Relaxed surfaces of AlGaS3 (P321)

Miller indices refer to the conventional cell with roughly a = 9.4 Å, c = 18.6 Å. A slab's termination, or an adsorbate's site, needn't be the most stable one. Unless it was free, the lattice is the bulk crystal's, which may come from another functional.

A (0001) slab (14 Al, 14 Ga and 42 S atoms), relaxed in r2SCAN+rVV10:
70
Lattice="9.4336 0 0 -4.7168 8.1698 0 0 0 29.1218" pbc="T T F"
S 5.389 0.778 6.968
S -0.673 1.948 6.969
S 2.696 3.114 6.968
S 6.065 4.278 6.968
S 0 5.447 6.97
S 3.367 6.613 6.969
S -2.693 7.779 6.969
Al 0 0 8.067
Al 3.369 1.168 8.069
Al 6.738 2.333 8.069
Al 0.676 3.503 8.07
Al 4.044 4.668 8.069
Al -2.021 5.833 8.07
Al 1.345 7.004 8.07
S 7.411 0.392 9.563
S 1.351 1.556 9.563
S 4.717 2.723 9.569
S -1.348 3.893 9.571
S 2.02 5.055 9.571
S 5.389 6.222 9.563
S -0.671 7.391 9.571
Ga 7.41 0.396 11.752
Ga 1.354 1.554 11.752
Ga 4.717 2.723 11.759
Ga -1.349 3.897 11.762
Ga 2.016 5.053 11.762
Ga 5.386 6.22 11.752
Ga -0.668 7.389 11.762
S 5.393 0.782 12.815
S -0.665 1.948 12.798
S 2.698 3.108 12.815
S 6.06 4.279 12.815
S 0 5.447 12.825
S 3.362 6.62 12.798
S -2.697 7.772 12.798
S 2.02 0.398 16.324
S 8.079 1.55 16.324
S 4.717 2.723 16.297
S 1.343 3.891 16.306
S -2.019 5.061 16.306
S 4.052 6.222 16.324
S 0.676 7.388 16.306
Ga 4.049 0.781 17.36
Ga 0.669 1.95 17.369
Ga 6.733 3.116 17.36
Ga 3.368 4.273 17.36
Ga 0 5.447 17.363
Ga -3.362 6.615 17.369
Ga 2.694 7.774 17.369
S 4.046 0.779 19.55
S 0.672 1.948 19.559
S 6.736 3.114 19.55
S 3.368 4.277 19.55
S 0 5.447 19.553
S -3.366 6.614 19.559
S 2.694 7.778 19.559
Al 0 0 21.055
Al 6.062 1.166 21.051
Al 2.696 2.337 21.051
Al -0.673 3.501 21.053
Al 5.393 4.667 21.051
Al 2.021 5.837 21.053
Al -1.348 7.002 21.053
S 2.023 0.391 22.153
S 8.083 1.557 22.153
S 4.717 2.723 22.152
S 1.348 3.892 22.154
S -2.021 5.056 22.154
S 4.044 6.222 22.153
S 0.672 7.392 22.154
